Relaxed surfaces of CoBO3 (R-3c)

Miller indices refer to the conventional cell with roughly a = 4.5 Å, c = 13.5 Å. A slab's termination, or an adsorbate's site, needn't be the most stable one. Unless it was free, the lattice is the bulk crystal's, which may come from another functional.

A (10-14) slab with H2O added as an adsorbate (B12Co12H2O37), relaxed in r2SCAN with the first 20 atoms held:
63
Lattice="4.4484 6.8625 0 -4.4484 6.8625 0 0 0 20.7062" pbc="T T F"
O 0.73 2.442 5.787
O -0.74 5.871 5.788
O 3.708 5.873 5.788
O 0.731 9.304 5.787
O -1.364 3.38 6.437
O -3.094 6.811 6.437
O 1.354 6.811 6.438
O -1.364 10.242 6.436
B 0.037 3.345 6.503
B -0.047 6.776 6.502
B 0.037 10.207 6.5
B -0.046 13.639 6.502
Co -2.182 5.1 6.629
Co 2.267 5.103 6.629
Co -2.276 8.534 6.628
Co 2.172 8.533 6.63
O 0.688 4.245 7.346
O -0.697 7.676 7.345
O 3.752 7.677 7.345
O 0.686 11.107 7.345
O -1.544 5.352 8.337
O 2.905 5.35 8.333
O -2.918 8.778 8.333
O 1.531 8.776 8.334
Co -0.005 1.097 9.102
O -0.855 2.814 9.102
Co -0.009 4.533 9.098
O -3.601 6.248 9.101
O 0.841 6.244 9.101
B 2.201 6.245 9.102
B -2.233 6.26 9.116
Co -0.012 7.953 9.105
B -2.214 9.671 9.104
O -0.854 9.675 9.1
B 2.233 9.675 9.097
Co -0.005 11.393 9.095
O 1.528 3.707 9.869
O -1.545 7.146 9.893
O 2.907 7.138 9.874
O 1.527 10.567 9.867
O -0.709 11.673 10.849
O 0.675 1.397 10.865
O -0.697 4.811 10.855
O 0.686 8.243 10.868
Co -2.28 3.962 11.568
Co 2.173 3.972 11.567
Co 2.257 7.391 11.577
B 0.02 2.315 11.669
O -3.108 5.66 11.742
B -0.052 5.717 11.698
Co -2.208 7.395 11.665
B 0.037 9.147 11.71
B -0.051 12.55 11.696
O -1.374 2.259 11.765
O 1.357 5.686 11.752
O -1.36 9.133 11.779
O 0.718 3.202 12.422
O -0.719 6.6 12.445
O 3.705 6.582 12.444
O 0.737 10.054 12.421
H -3.837 7.284 13.361
O -2.924 7.662 13.435
H -3.052 8.63 13.5
